Relaxed structures from a DFT study of a Si vacancy near the interface of pseudomorphic Si0.5Ge0.5 on Si(001)

They can include metastable forms and reference structures, such as a clean host or a free molecule. Learned potentials proposed many of the starting structures, and made any amorphous part.

A periodic cell (Ge60Si179, charge +1, net moment 1 μB), relaxed in r2SCAN:
239
Lattice="12.174 0 0 0 12.174 0 0 0 33.1968" pbc="T T T"
Ge 7.908 0.603 0.698
Si 11.588 1.826 0.682
Si 3.041 3.03 0.737
Si 6.67 4.274 0.68
Ge 10.343 5.479 0.676
Ge 1.831 6.678 0.723
Si 5.462 7.972 0.697
Ge 9.115 9.17 0.71
Ge 0.627 10.32 0.706
Si 4.266 11.58 0.732
Ge 0.022 0.028 2.118
Si 3.65 1.214 2.119
Ge 7.247 2.46 2.115
Ge 10.993 3.635 2.107
Si 2.411 4.823 2.119
Ge 6.071 6.116 2.062
Ge 9.782 7.324 2.138
Si 1.225 8.505 2.131
Si 4.889 9.769 2.104
Si 8.478 10.968 2.134
Si 1.861 0.615 3.522
Si 5.444 1.794 3.525
Ge 9.125 3.044 3.527
Si 0.624 4.26 3.527
Ge 4.228 5.477 3.508
Ge 7.897 6.731 3.534
Si 11.633 7.883 3.525
Ge 3.055 9.15 3.516
Si 6.68 10.365 3.518
Ge 10.317 11.559 3.514
Si 6.078 -0.001 4.908
Ge 1.222 2.429 4.949
Si 0.021 6.066 4.896
Si 3.643 7.306 4.909
Si 7.282 8.563 4.905
Ge 10.989 9.703 4.913
Si 2.463 11.003 4.913
Ge 9.723 1.214 4.996
Ge 4.861 3.62 4.951
Ge 8.494 4.873 4.971
Si 7.85 0.613 6.333
Ge 1.842 6.656 6.319
Ge 5.472 7.899 6.297
Ge 9.12 9.086 6.329
Ge 0.642 10.413 6.341
Si 4.264 11.593 6.285
Si 11.576 1.813 6.38
Si 3.036 3.052 6.371
Si 6.686 4.216 6.361
Ge 10.393 5.473 6.354
Si 7.265 2.41 7.725
Si 10.992 3.621 7.733
Ge 1.198 8.515 7.744
Ge 4.848 9.772 7.706
Ge 8.549 10.983 7.728
Si 0.007 0.034 7.79
Ge 3.656 1.211 7.751
Si 2.462 4.845 7.755
Ge 6.079 6.046 7.76
Si 9.718 7.273 7.764
Si 5.485 1.855 9.15
Ge 9.133 3.005 9.087
Si 7.921 6.683 9.13
Si 10.382 11.54 9.145
Si 1.82 0.613 9.167
Ge 0.63 4.229 9.167
Si 4.245 5.434 9.159
Ge 11.525 7.889 9.191
Ge 3.031 9.144 9.182
Ge 6.699 10.358 9.152
Si 4.837 3.629 10.543
Ge 8.515 4.857 10.523
Si 2.402 10.989 10.541
Ge 6.11 0.052 10.576
Ge 9.743 1.17 10.56
Si 1.268 2.407 10.583
Si 0.032 6.06 10.576
Ge 3.657 7.256 10.585
Ge 7.312 8.487 10.567
Si 10.915 9.742 10.558
Ge 0.585 10.355 11.945
Si 7.937 0.603 12.01
Ge 11.609 1.788 11.984
Si 3.057 3.035 11.969
Ge 6.671 4.204 11.961
Ge 10.37 5.463 11.96
Si 1.824 6.625 11.977
Si 5.491 7.87 11.969
Si 9.126 9.168 11.961
Ge 4.217 11.591 11.952
Ge 1.213 8.475 13.347
Ge 4.89 9.715 13.337
Si 3.652 1.24 13.36
Si 7.334 2.403 13.383
Ge 10.951 3.62 13.433
Si 2.439 4.836 13.372
Ge 6.061 6.062 13.408
Ge 9.695 7.322 13.362
Si 8.558 10.963 13.359
Si 12.164 12.133 13.407
Ge 1.842 0.599 14.765
Ge 5.484 1.815 14.781
Si 9.086 3.019 14.809
Si 0.64 4.254 14.762
Si 4.225 5.44 14.8
Si 7.914 6.639 14.784
Ge 11.538 7.933 14.815
Ge 3.072 9.066 14.798
Ge 6.735 10.36 14.774
Si 10.348 11.539 14.773
Ge 9.697 1.16 16.213
Ge 1.213 2.447 16.198
Si 4.863 3.652 16.178
Si 8.519 4.842 16.168
Ge 0.021 6.053 16.188
Si 3.661 7.246 16.2
Ge 7.33 8.47 16.18
Si 10.939 9.774 16.201
Ge 2.457 10.92 16.226
Si 6.086 12.158 16.2
Si 6.695 4.239 17.532
Si 10.337 5.432 17.549
Si 11.54 1.811 17.585
Si 3.071 3.042 17.573
Si 1.86 6.687 17.585
Si 5.489 7.884 17.579
Si 9.14 9.117 17.598
Si 0.581 10.342 17.586
Si 4.328 11.555 17.624
Si 7.843 0.509 17.658
Si 3.645 1.213 18.936
Si 7.285 2.417 18.92
Si 10.943 3.637 18.933
Si 2.45 4.859 18.938
Si 6.103 6.054 18.915
Si 9.782 7.274 18.899
Si 1.245 8.523 18.918
Si 4.925 9.704 18.943
Si 12.129 12.159 18.933
Si 8.406 10.815 19.046
Si 7.928 6.727 20.249
Si 1.797 0.607 20.285
Si 5.464 1.834 20.296
Si 9.107 3.051 20.281
Si 0.605 4.261 20.279
Si 4.272 5.485 20.288
Si 11.589 7.911 20.285
Si 3.083 9.156 20.3
Si 10.277 11.546 20.305
Si 7.314 8.658 21.445
Si 6.074 0.015 21.635
Si 9.717 1.227 21.647
Si 1.209 2.44 21.642
Si 8.518 4.893 21.637
Si 0.012 6.09 21.642
Si 3.66 7.316 21.638
Si 10.971 9.744 21.641
Si 2.437 10.974 21.646
Si 4.864 3.665 21.654
Si 5.517 8.008 22.903
Si 9.096 9.176 22.936
Si 7.892 0.62 22.992
Si 11.553 1.838 22.997
Si 3.034 3.057 23.001
Si 6.695 4.289 22.994
Si 10.346 5.497 22.991
Si 1.832 6.709 23.002
Si 0.613 10.362 23.004
Si 4.263 11.59 22.994
Si 6.106 6.153 24.306
Si 9.712 7.334 24.321
Si 4.875 9.763 24.339
Si 8.512 10.974 24.347
Si 12.167 0.016 24.359
Si 3.647 1.239 24.36
Si 7.298 2.457 24.356
Si 10.951 3.669 24.356
Si 2.435 4.886 24.359
Si 1.218 8.536 24.357
Si 1.819 0.63 25.717
Si 5.475 1.848 25.713
Si 9.127 3.061 25.716
Si 0.603 4.284 25.716
Si 4.273 5.522 25.684
Si 7.91 6.724 25.704
Si 11.546 7.943 25.697
Si 3.049 9.148 25.706
Si 6.692 10.366 25.712
Si 10.339 11.58 25.714
Si 6.084 0.019 27.073
Si 9.735 1.234 27.078
Si 1.214 2.459 27.077
Si 4.877 3.688 27.058
Si 8.516 4.89 27.071
Si 12.157 6.113 27.066
Si 3.649 7.324 27.068
Si 7.3 8.541 27.075
Si 10.949 9.758 27.077
Si 2.436 10.975 27.066
Si 7.907 0.624 28.437
Si 11.565 1.843 28.437
Si 3.048 3.074 28.424
Si 6.694 4.277 28.436
Si 10.341 5.496 28.436
Si 1.818 6.72 28.427
Si 5.473 7.924 28.431
Si 9.123 9.148 28.441
Si 0.611 10.366 28.428
Si 4.258 11.583 28.431
Si 0.01 0.017 29.795
Si 3.651 1.241 29.787
Si 7.297 2.446 29.802
Si 10.954 3.667 29.799
Si 2.433 4.893 29.791
Si 6.077 6.099 29.797
Si 9.726 7.318 29.8
Si 1.216 8.546 29.794
Si 4.866 9.751 29.786
Si 8.517 10.976 29.803
Si 11.56 7.93 31.146
Si 10.356 11.584 31.15
Si 1.838 0.622 31.164
Si 5.465 1.842 31.165
Si 9.128 3.05 31.158
Si 0.617 4.267 31.154
Si 4.255 5.493 31.168
Si 7.896 6.707 31.161
Si 3.047 9.145 31.156
Si 6.683 10.361 31.154
Si 6.054 0.003 32.517
Si 9.764 1.232 32.521
Si 1.233 2.446 32.532
Si 4.842 3.66 32.539
Si 8.483 4.866 32.509
Si 0.004 6.101 32.49
Si 3.665 7.33 32.524
Si 7.276 8.534 32.517
Si 10.954 9.757 32.501
Si 2.471 10.971 32.528

A periodic cell (Ge60Si179, charge +2), relaxed in r2SCAN:
239
Lattice="12.174 0 0 0 12.174 0 0 0 33.1968" pbc="T T T"
Ge 7.908 0.598 0.7
Si 11.588 1.82 0.684
Si 3.043 3.024 0.739
Si 6.673 4.268 0.68
Ge 10.344 5.473 0.677
Ge 1.832 6.673 0.724
Si 5.463 7.965 0.697
Ge 9.115 9.164 0.71
Ge 0.626 10.313 0.706
Si 4.266 11.574 0.734
Ge 0.022 0.022 2.118
Si 3.65 1.209 2.12
Ge 7.247 2.455 2.116
Ge 10.993 3.63 2.108
Si 2.411 4.819 2.119
Ge 6.071 6.11 2.062
Ge 9.782 7.319 2.137
Si 1.225 8.5 2.131
Si 4.889 9.764 2.104
Si 8.477 10.963 2.134
Si 1.86 0.613 3.52
Si 5.443 1.792 3.524
Ge 9.124 3.043 3.526
Si 0.624 4.258 3.526
Ge 4.228 5.476 3.507
Ge 7.896 6.729 3.533
Si 11.632 7.881 3.523
Ge 3.054 9.149 3.514
Si 6.679 10.363 3.517
Ge 10.316 11.558 3.512
Ge 1.22 2.428 4.946
Ge 4.859 3.619 4.948
Si 0.018 6.065 4.893
Si 3.642 7.305 4.906
Si 7.28 8.562 4.902
Ge 10.987 9.702 4.911
Si 2.462 11.002 4.911
Si 6.077 12.172 4.907
Ge 9.722 1.213 4.995
Ge 8.491 4.872 4.968
Si 7.848 0.616 6.331
Ge 1.84 6.658 6.316
Ge 5.469 7.901 6.294
Ge 9.118 9.088 6.325
Ge 0.64 10.416 6.337
Si 4.262 11.595 6.282
Si 11.574 1.815 6.376
Si 3.034 3.054 6.367
Si 6.683 4.219 6.358
Ge 10.39 5.475 6.35
Ge 3.654 1.215 7.747
Si 7.261 2.414 7.721
Si 10.988 3.625 7.729
Ge 1.196 8.519 7.738
Ge 4.846 9.775 7.702
Ge 8.546 10.986 7.724
Si 0.005 0.038 7.786
Si 2.458 4.848 7.75
Ge 6.074 6.05 7.756
Si 9.714 7.276 7.759
Si 5.481 1.862 9.147
Ge 9.128 3.013 9.082
Si 7.917 6.689 9.124
Ge 6.696 10.364 9.147
Si 10.379 11.546 9.139
Si 1.817 0.619 9.162
Ge 0.626 4.236 9.161
Si 4.239 5.44 9.155
Ge 11.522 7.896 9.183
Ge 3.028 9.149 9.177
Si 4.831 3.637 10.539
Ge 8.509 4.866 10.518
Si 2.4 10.995 10.535
Ge 6.107 0.058 10.572
Ge 9.737 1.178 10.552
Si 1.264 2.415 10.577
Si 0.028 6.07 10.568
Ge 3.651 7.263 10.581
Ge 7.307 8.494 10.561
Si 10.911 9.749 10.551
Ge 0.581 10.363 11.937
Ge 4.212 11.601 11.946
Si 7.933 0.614 12.004
Ge 11.603 1.799 11.975
Si 3.05 3.047 11.964
Ge 6.665 4.215 11.955
Ge 10.366 5.478 11.951
Si 1.816 6.635 11.973
Si 5.486 7.878 11.962
Si 9.122 9.177 11.954
Ge 1.202 8.486 13.343
Ge 4.883 9.724 13.328
Si 3.645 1.252 13.352
Si 7.329 2.416 13.375
Ge 10.952 3.637 13.42
Si 2.432 4.849 13.369
Ge 6.054 6.074 13.405
Ge 9.689 7.335 13.358
Si 8.553 10.973 13.351
Si 12.161 12.143 13.395
Ge 1.834 0.609 14.755
Ge 5.475 1.83 14.77
Si 9.085 3.048 14.789
Si 0.633 4.267 14.76
Si 4.219 5.452 14.796
Si 7.907 6.655 14.779
Ge 11.526 7.945 14.816
Ge 3.064 9.073 14.789
Ge 6.728 10.373 14.763
Si 10.345 11.549 14.762
Ge 9.718 1.194 16.177
Ge 1.214 2.459 16.191
Si 4.859 3.665 16.173
Si 8.515 4.862 16.164
Ge 0.012 6.066 16.189
Si 3.652 7.258 16.197
Ge 7.314 8.488 16.176
Si 10.929 9.793 16.204
Ge 2.45 10.929 16.212
Si 6.075 12.172 16.184
Si 6.689 4.265 17.525
Si 7.85 0.576 17.597
Si 11.543 1.827 17.579
Si 3.072 3.049 17.568
Si 10.325 5.454 17.552
Si 1.855 6.694 17.582
Si 5.476 7.902 17.577
Si 9.116 9.137 17.599
Si 0.58 10.349 17.582
Si 4.32 11.555 17.608
Si 12.144 0.001 18.923
Si 3.645 1.21 18.922
Si 7.293 2.447 18.906
Si 10.942 3.654 18.929
Si 2.446 4.861 18.933
Si 6.09 6.073 18.914
Si 9.766 7.301 18.909
Si 1.236 8.526 18.915
Si 4.922 9.722 18.948
Si 8.462 10.937 18.972
Si 7.907 6.751 20.249
Si 1.81 0.603 20.283
Si 5.489 1.789 20.267
Si 9.109 3.068 20.277
Si 0.607 4.26 20.279
Si 4.276 5.458 20.284
Si 11.584 7.915 20.285
Si 3.083 9.136 20.29
Si 10.298 11.57 20.302
Si 9.734 1.246 21.646
Si 1.215 2.435 21.637
Si 8.514 4.909 21.64
Si 0.007 6.088 21.64
Si 3.653 7.291 21.639
Si 7.285 8.6 21.581
Si 10.962 9.746 21.635
Si 2.433 10.955 21.637
Si 6.117 12.152 21.635
Si 4.879 3.63 21.653
Si 7.926 0.594 22.991
Si 11.567 1.836 23.001
Si 3.044 3.038 22.995
Si 6.7 4.271 22.991
Si 10.347 5.493 22.993
Si 1.828 6.695 23.002
Si 5.477 7.958 22.959
Si 9.111 9.17 22.965
Si 0.61 10.353 23.002
Si 4.28 11.541 22.973
Si 3.67 1.22 24.346
Si 6.101 6.111 24.339
Si 9.72 7.317 24.34
Si 12.172 0.006 24.358
Si 7.298 2.441 24.353
Si 10.956 3.663 24.357
Si 2.438 4.871 24.358
Si 1.216 8.526 24.357
Si 4.869 9.743 24.367
Si 8.526 10.963 24.373
Si 1.835 0.608 25.706
Si 5.483 1.827 25.714
Si 9.136 3.04 25.712
Si 0.609 4.27 25.716
Si 4.265 5.496 25.701
Si 7.913 6.707 25.714
Si 11.554 7.93 25.707
Si 3.038 9.134 25.72
Si 6.696 10.351 25.722
Si 10.355 11.572 25.728
Si 6.089 0.004 27.081
Si 9.742 1.223 27.086
Si 1.226 2.443 27.07
Si 4.878 3.665 27.067
Si 8.517 4.869 27.072
Si 12.165 6.097 27.072
Si 3.648 7.309 27.076
Si 7.302 8.526 27.084
Si 10.955 9.744 27.087
Si 2.436 10.964 27.076
Si 7.912 0.613 28.442
Si 11.577 1.831 28.437
Si 3.05 3.056 28.43
Si 6.698 4.261 28.44
Si 10.346 5.478 28.436
Si 1.82 6.707 28.436
Si 5.474 7.911 28.436
Si 9.127 9.135 28.445
Si 0.613 10.357 28.438
Si 4.261 11.571 28.437
Si 0.012 0.008 29.802
Si 3.653 1.227 29.795
Si 7.3 2.433 29.807
Si 10.962 3.654 29.8
Si 2.436 4.88 29.796
Si 6.079 6.085 29.799
Si 9.728 7.303 29.8
Si 1.218 8.535 29.8
Si 4.867 9.739 29.791
Si 8.519 10.964 29.807
Si 11.561 7.918 31.148
Si 1.839 0.612 31.17
Si 5.468 1.832 31.17
Si 9.134 3.04 31.159
Si 0.621 4.258 31.159
Si 4.258 5.482 31.171
Si 7.899 6.696 31.162
Si 3.049 9.136 31.161
Si 6.685 10.351 31.156
Si 10.357 11.576 31.154
Si 9.765 1.224 32.524
Si 1.235 2.438 32.536
Si 4.844 3.651 32.541
Si 8.486 4.856 32.509
Si 0.005 6.093 32.492
Si 3.667 7.32 32.526
Si 7.277 8.525 32.518
Si 10.954 9.747 32.502
Si 2.472 10.962 32.531
Si 6.056 12.168 32.519

A periodic cell (Ge60Si179, charge -2), relaxed in r2SCAN:
239
Lattice="12.174 0 0 0 12.174 0 0 0 33.1968" pbc="T T T"
Ge 7.899 0.592 0.693
Si 11.579 1.814 0.676
Si 3.033 3.018 0.73
Si 6.661 4.264 0.672
Ge 10.334 5.468 0.668
Ge 1.821 6.666 0.714
Si 5.453 7.961 0.687
Ge 9.105 9.159 0.703
Ge 0.615 10.304 0.699
Si 4.256 11.568 0.725
Ge 0.023 0.019 2.114
Si 3.651 1.207 2.115
Ge 7.249 2.454 2.112
Ge 10.994 3.628 2.104
Si 2.412 4.816 2.115
Ge 6.072 6.11 2.058
Ge 9.784 7.317 2.134
Si 1.225 8.495 2.127
Si 4.89 9.762 2.1
Si 8.479 10.962 2.131
Si 1.864 0.614 3.521
Si 5.447 1.792 3.525
Ge 9.128 3.044 3.529
Si 0.627 4.259 3.527
Ge 4.231 5.475 3.508
Ge 7.9 6.731 3.535
Si 11.636 7.882 3.526
Ge 3.057 9.149 3.515
Si 6.683 10.363 3.518
Ge 10.319 11.559 3.516
Si 6.091 0.002 4.912
Si 0.032 6.069 4.899
Si 3.656 7.308 4.911
Si 7.296 8.567 4.908
Ge 11.003 9.707 4.918
Si 2.476 11.007 4.914
Ge 9.735 1.217 5.003
Ge 1.234 2.431 4.953
Ge 4.875 3.621 4.954
Ge 8.507 4.877 4.976
Si 7.864 0.62 6.344
Ge 1.855 6.666 6.325
Ge 5.485 7.908 6.302
Ge 9.135 9.098 6.338
Ge 0.659 10.426 6.349
Si 4.279 11.6 6.291
Si 11.59 1.823 6.39
Si 3.051 3.059 6.377
Si 6.701 4.222 6.37
Ge 10.406 5.484 6.363
Si 7.289 2.42 7.739
Si 11.012 3.636 7.746
Ge 4.874 9.785 7.717
Ge 8.575 10.997 7.746
Si 0.033 0.051 7.805
Ge 3.679 1.222 7.761
Si 2.484 4.857 7.761
Ge 6.103 6.059 7.768
Si 9.743 7.29 7.776
Ge 1.225 8.533 7.753
Ge 9.159 3.019 9.108
Si 7.945 6.704 9.139
Si 1.847 0.635 9.187
Si 5.509 1.87 9.167
Ge 0.654 4.252 9.179
Si 4.268 5.451 9.168
Ge 11.553 7.915 9.203
Ge 3.059 9.161 9.197
Ge 6.724 10.376 9.171
Si 10.412 11.558 9.167
Ge 8.545 4.884 10.536
Ge 6.14 0.071 10.601
Ge 9.786 1.19 10.591
Si 1.302 2.438 10.603
Si 4.862 3.65 10.556
Si 0.076 6.094 10.588
Ge 3.695 7.275 10.601
Ge 7.346 8.507 10.587
Si 10.957 9.766 10.586
Si 2.438 11.009 10.559
Si 7.974 0.625 12.035
Ge 11.663 1.808 12.02
Si 3.087 3.078 12
Ge 6.695 4.234 11.971
Ge 10.408 5.506 11.958
Si 1.865 6.658 12.002
Si 5.523 7.901 11.994
Si 9.161 9.195 11.983
Ge 0.635 10.372 11.976
Ge 4.249 11.61 11.98
Si 3.677 1.272 13.376
Si 7.366 2.437 13.391
Ge 11.001 3.677 13.429
Si 2.494 4.892 13.421
Ge 6.091 6.09 13.431
Ge 9.735 7.35 13.384
Ge 1.286 8.502 13.396
Ge 4.931 9.741 13.38
Si 8.596 10.987 13.392
Si 0.065 12.152 13.449
Ge 1.925 0.586 14.836
Ge 5.509 1.847 14.781
Si 9.138 3.075 14.787
Si 0.679 4.297 14.786
Si 7.943 6.674 14.798
Ge 11.588 7.958 14.824
Ge 6.774 10.391 14.819
Si 10.41 11.562 14.784
Si 4.271 5.529 14.875
Ge 3.133 9.099 14.875
Si 6.091 0.035 16.22
Ge 9.753 1.228 16.167
Ge 1.25 2.474 16.205
Si 4.893 3.686 16.182
Si 8.549 4.873 16.176
Ge 0.076 6.097 16.229
Ge 7.354 8.478 16.219
Si 11.016 9.794 16.219
Si 3.808 7.35 16.345
Ge 2.623 10.951 16.366
Si 6.716 4.265 17.542
Si 7.918 0.583 17.555
Si 11.575 1.831 17.579
Si 3.095 3.075 17.577
Si 10.357 5.48 17.569
Si 1.924 6.753 17.619
Si 9.192 9.172 17.566
Si 0.662 10.358 17.606
Si 5.594 8.105 17.804
Si 4.526 11.495 17.821
Si 3.652 1.223 18.908
Si 7.277 2.416 18.9
Si 10.943 3.649 18.928
Si 2.468 4.887 18.942
Si 6.128 6.094 18.902
Si 9.786 7.328 18.919
Si 8.226 10.852 18.904
Si 12.098 12.153 18.935
Si 1.392 8.592 18.992
Si 5.789 10.059 19.616
Si 10.169 11.503 20.206
Si 1.795 0.588 20.263
Si 5.445 1.825 20.294
Si 9.099 3.024 20.266
Si 0.609 4.262 20.271
Si 4.292 5.506 20.29
Si 7.929 6.702 20.283
Si 11.642 7.935 20.267
Si 3.336 9.245 20.296
Si 7.085 8.598 21.405
Si 5.946 11.979 21.403
Si 9.662 1.163 21.597
Si 1.184 2.415 21.619
Si 4.851 3.661 21.635
Si 8.504 4.856 21.621
Si 12.159 6.084 21.631
Si 3.63 7.328 21.64
Si 10.876 9.729 21.595
Si 2.394 10.935 21.638
Si 7.771 0.504 22.849
Si 8.965 9.12 22.843
Si 11.504 1.798 22.954
Si 3.011 3.036 22.981
Si 6.675 4.249 22.989
Si 10.319 5.468 22.977
Si 1.805 6.688 22.983
Si 5.472 7.885 22.972
Si 0.535 10.343 22.958
Si 4.22 11.579 22.964
Si 3.618 1.21 24.342
Si 7.251 2.359 24.271
Si 10.917 3.629 24.326
Si 2.4 4.859 24.343
Si 9.652 7.324 24.27
Si 1.165 8.521 24.323
Si 4.832 9.729 24.307
Si 8.455 10.928 24.275
Si 12.124 12.163 24.332
Si 6.06 6.073 24.35
Si 1.783 0.603 25.69
Si 5.447 1.815 25.691
Si 9.075 2.997 25.657
Si 0.568 4.244 25.694
Si 4.23 5.461 25.701
Si 7.885 6.681 25.695
Si 11.493 7.912 25.656
Si 3.006 9.126 25.675
Si 6.653 10.331 25.677
Si 10.281 11.546 25.663
Si 9.698 1.196 27.045
Si 8.489 4.835 27.036
Si 12.121 6.087 27.034
Si 3.612 7.299 27.044
Si 7.27 8.511 27.049
Si 10.909 9.732 27.039
Si 2.402 10.949 27.045
Si 6.056 12.157 27.047
Si 1.183 2.425 27.06
Si 4.845 3.637 27.061
Si 7.876 0.596 28.417
Si 11.531 1.81 28.412
Si 3.017 3.032 28.419
Si 6.671 4.246 28.421
Si 10.312 5.454 28.408
Si 1.783 6.692 28.403
Si 5.443 7.899 28.408
Si 9.093 9.122 28.417
Si 0.573 10.341 28.4
Si 4.229 11.556 28.41
Si 3.628 1.207 29.782
Si 7.277 2.419 29.789
Si 10.935 3.638 29.781
Si 2.411 4.869 29.772
Si 6.057 6.076 29.777
Si 9.703 7.287 29.772
Si 1.189 8.523 29.771
Si 4.844 9.727 29.768
Si 8.495 10.952 29.785
Si 12.159 12.165 29.777
Si 9.111 3.029 31.146
Si 0.599 4.244 31.14
Si 7.878 6.689 31.145
Si 11.537 7.906 31.127
Si 3.024 9.125 31.139
Si 6.663 10.341 31.139
Si 10.335 11.563 31.137
Si 1.814 0.595 31.155
Si 5.446 1.82 31.155
Si 4.236 5.473 31.151
Si 9.755 1.215 32.512
Si 1.224 2.428 32.523
Si 4.832 3.645 32.528
Si 8.472 4.85 32.497
Si 12.166 6.083 32.476
Si 3.654 7.314 32.511
Si 7.265 8.518 32.505
Si 10.941 9.737 32.488
Si 2.458 10.95 32.519
Si 6.044 12.159 32.508
